Relaxed structures from a DFT study of an adlayer of Al(CH3) on Al/Sc-terminated Al3Sc(111)

They can include metastable forms and reference structures, such as a clean host or a free molecule. Learned potentials proposed many of the starting structures, and made any amorphous part.

A slab (61 Al, 13 C, 39 H and 16 Sc atoms), relaxed in rev-vdW-DF2 with the first 32 atoms held:
129
Lattice="11.5808 0 0 -5.7904 10.0292 0 0 0 27.5" pbc="T T F"
Sc 0 0 6
Al 2.895 0 6
Sc 5.79 0 6
Al 8.686 0 6
Al -1.448 2.507 6
Al 1.448 2.507 6
Al 4.343 2.507 6
Al 7.238 2.507 6
Sc -2.895 5.015 6
Al 0 5.015 6
Sc 2.895 5.015 6
Al 5.79 5.015 6
Al -4.343 7.522 6
Al -1.448 7.522 6
Al 1.448 7.522 6
Al 4.343 7.522 6
Al 1.448 0.836 8.364
Al 4.343 0.836 8.364
Al 7.238 0.836 8.364
Al 10.133 0.836 8.364
Sc 0 3.343 8.364
Al 2.895 3.343 8.364
Sc 5.79 3.343 8.364
Al 8.686 3.343 8.364
Al -1.448 5.85 8.364
Al 1.448 5.85 8.364
Al 4.343 5.85 8.364
Al 7.238 5.85 8.364
Sc -2.895 8.358 8.364
Al 0 8.358 8.364
Sc 2.895 8.358 8.364
Al 5.79 8.358 8.364
Al -0.012 1.687 10.698
Al 5.774 1.673 10.706
Sc 8.677 1.672 10.691
Al 7.265 4.212 10.688
Al 2.885 6.653 10.738
Sc 5.805 6.672 10.746
Al -4.32 9.188 10.686
Al -1.434 9.201 10.75
Al 1.455 9.183 10.747
Al 4.345 9.165 10.675
Sc 2.883 1.709 10.778
Al -1.44 4.189 10.765
Al 1.448 4.19 10.776
Al 4.351 4.177 10.813
Al -2.882 6.698 10.773
Sc 0.007 6.681 10.871
Al 7.062 2.701 12.919
Al 4.267 7.521 13.002
Al 2.971 9.927 13.045
Sc -5.784 10.021 12.962
Al -2.909 10.022 12.985
Sc 5.876 0.092 13.14
Al 10.124 2.477 13.074
Al -4.357 7.553 13.122
Sc 2.815 5.011 13.227
Sc 8.651 5.006 13.181
Al -1.473 7.552 13.195
Al 1.347 2.434 13.292
Al 4.291 2.522 13.324
Al 5.729 5.107 13.329
Al -0.05 4.942 13.393
Al 1.465 7.563 13.432
Al 7.908 1.448 14.987
Al 5.541 8.505 15.136
Al -1.589 9.258 15.244
Al -3.233 6.784 15.461
Al 1.788 3.642 15.57
Al 7.246 4.016 15.642
Al 4.426 4.407 15.576
Al 5.419 1.797 15.744
Al 0.444 0.952 15.828
Al -1.279 4.999 15.785
Al 1.308 6.268 15.806
Al 0.918 9.068 15.802
H -3.894 9.546 15.85
H 2.701 1.163 15.908
H 10.164 2.172 15.874
C 2.746 0.109 16.229
H 9.806 0.412 16.177
C 9.42 1.437 16.237
H 3.357 8.246 16.197
H 4.202 6.719 16.354
C 4.324 7.798 16.47
Al -0.937 7.396 16.923
H 6.4 6.716 17.22
C 7.362 7.231 17.168
H 2.81 0.025 17.315
H 9.193 1.659 17.282
H -4.394 8.289 17.4
C 1.883 3.111 17.508
C 4.57 4.82 17.547
H 4.539 8.012 17.526
C 7.454 3.878 17.641
C 1.692 9.595 17.611
C 5.003 1.385 17.684
H 2.259 2.102 17.672
C -1.133 4.374 17.7
H 7.434 0.645 17.778
C 0.164 0.663 17.819
H 5.472 5.378 17.808
C 1.638 6.425 17.83
H 2.721 9.27 17.78
H 4.912 0.313 17.897
H 8.273 3.203 17.903
H -1.188 3.295 17.88
H 3.715 5.405 17.888
H 4.074 1.87 18.004
H 0.913 3.182 18
H 2.57 3.799 18.004
H -3.597 6.837 17.985
H 2.545 7.014 18.005
H 5.29 9.827 17.961
H 6.538 3.456 18.055
H 4.598 3.884 18.115
H -0.196 4.748 18.125
H 7.627 4.834 18.148
H -0.332 1.513 18.306
H 5.811 1.769 18.319
H -1.948 4.844 18.261
H 1.75 5.439 18.29
H 1.089 0.466 18.377
H 0.846 6.925 18.406
H 1.062 9.126 18.378
C -1.376 7.755 18.838
H -2.256 8.413 18.912
H -1.606 6.828 19.386
H -0.556 8.255 19.377

A slab (48 Al and 16 Sc atoms), relaxed in rev-vdW-DF2 with the first 32 atoms held:
64
Lattice="11.5808 0 0 -5.7904 10.0292 0 0 0 27.5" pbc="T T F"
Sc 0 0 6
Al 2.895 0 6
Sc 5.79 0 6
Al 8.686 0 6
Al -1.448 2.507 6
Al 1.448 2.507 6
Al 4.343 2.507 6
Al 7.238 2.507 6
Sc -2.895 5.015 6
Al 0 5.015 6
Sc 2.895 5.015 6
Al 5.79 5.015 6
Al -4.343 7.522 6
Al -1.448 7.522 6
Al 1.448 7.522 6
Al 4.343 7.522 6
Al 1.448 0.836 8.364
Al 4.343 0.836 8.364
Al 7.238 0.836 8.364
Al 10.133 0.836 8.364
Sc 0 3.343 8.364
Al 2.895 3.343 8.364
Sc 5.79 3.343 8.364
Al 8.686 3.343 8.364
Al -1.448 5.85 8.364
Al 1.448 5.85 8.364
Al 4.343 5.85 8.364
Al 7.238 5.85 8.364
Sc -2.895 8.358 8.364
Al 0 8.358 8.364
Sc 2.895 8.358 8.364
Al 5.79 8.358 8.364
Sc 2.891 1.673 10.721
Sc 8.681 1.674 10.721
Sc -0.004 6.688 10.722
Sc 5.787 6.688 10.722
Al -0.004 1.707 10.772
Al 5.787 1.707 10.772
Al -1.428 4.167 10.766
Al 1.415 4.164 10.772
Al 4.362 4.167 10.766
Al 7.205 4.164 10.772
Al -2.899 6.722 10.772
Al 2.892 6.722 10.772
Al -4.323 9.182 10.766
Al -1.48 9.178 10.772
Al 1.468 9.182 10.766
Al 4.31 9.179 10.772
Sc 5.788 0.002 13.058
Sc 11.578 0.001 13.06
Sc 2.892 5.016 13.058
Sc 8.683 5.016 13.058
Al -1.429 2.528 13.24
Al 4.361 2.528 13.239
Al -0.009 4.987 13.239
Al 5.782 4.988 13.241
Al -4.324 7.542 13.24
Al 1.467 7.543 13.239
Al -2.903 10.002 13.24
Al 2.887 10.003 13.24
Al 1.431 2.517 13.256
Al 7.221 2.517 13.256
Al -1.465 7.532 13.255
Al 4.326 7.531 13.256
